Relaxed structures: P-6m2 TaN(10-10) on R32 Ni3Se2(10-11)

2 cells of TaN(10-10) on 1 of Ni3Se2(10-11), with [1-21-3] along [1-10-1]; the film is strained by +3.4% and +0.5% in the plane and −0.5% along its normal. The learned potential PET-MAD placed the film on the substrate, for up to three pairs of terminations. DFT then relaxed up to 6 Å on each side of the interface, with the rest of the substrate held and the rest of the film rigid, and the same atoms of each slab alone.

The interface (10 N, 9 Ni, 6 Se and 10 Ta atoms), relaxed in r2SCAN+rVV10:
35
Lattice="4.1899 0 0 -0.0483 4.1897 0 0 0 38.4" pbc="T T F"
Se 0.953 0.864 7.493
Ni 0.007 2.937 7.803
Ni 3.053 0.894 8.64
Ni 0.927 4.16 9.733
Se 2.983 3.002 9.758
Se 1.015 1.037 11.783
Ni 4.098 3.101 11.811
Ni 3.093 0.988 12.853
Se 3.029 3.066 13.917
Ni 0.95 4.142 13.881
Se 1.041 1.007 15.996
Ni 4.14 3.101 15.97
Ni 3.118 1.013 17.017
Se 3.025 3.111 17.98
Ni 0.941 4.074 18.253
N 1.005 3.626 20.198
N 3.124 1.48 20.318
Ta 1.037 1.49 20.872
Ta 3.103 3.589 20.861
N 2.084 0.442 22.601
N -0.025 2.554 22.595
Ta -0.004 0.451 23.426
Ta 2.066 2.546 23.425
N 3.126 1.498 25.109
N 1.007 3.593 25.109
Ta 1.028 1.496 25.95
Ta 3.099 3.591 25.95
N 2.089 0.449 27.624
N 4.159 2.543 27.624
Ta -0.003 0.448 28.471
Ta 2.068 2.543 28.471
N 3.129 1.499 30.16
N 1.01 3.594 30.16
Ta 1.035 1.5 30.937
Ta 3.106 3.595 30.937

The strained slab of P-6m2 TaN(10-10) alone (10 N and 10 Ta atoms), relaxed in r2SCAN+rVV10:
20
Lattice="4.1899 0 0 -0.0483 4.1897 0 0 0 24" pbc="T T F"
N 3.122 1.42 6.687
N 1.003 3.515 6.687
Ta 1.027 1.421 7.259
Ta 3.098 3.515 7.259
N 2.087 0.373 9.023
N 4.158 2.468 9.023
Ta 4.182 0.373 9.838
Ta 2.063 2.468 9.838
N 3.123 1.421 11.525
N 1.004 3.516 11.525
Ta 1.026 1.419 12.365
Ta 3.096 3.514 12.365
N 2.086 0.372 14.04
N 4.157 2.467 14.04
Ta 4.185 0.371 14.887
Ta 2.065 2.466 14.887
N 3.126 1.422 16.576
N 1.007 3.517 16.576
Ta 1.032 1.423 17.352
Ta 3.103 3.518 17.352
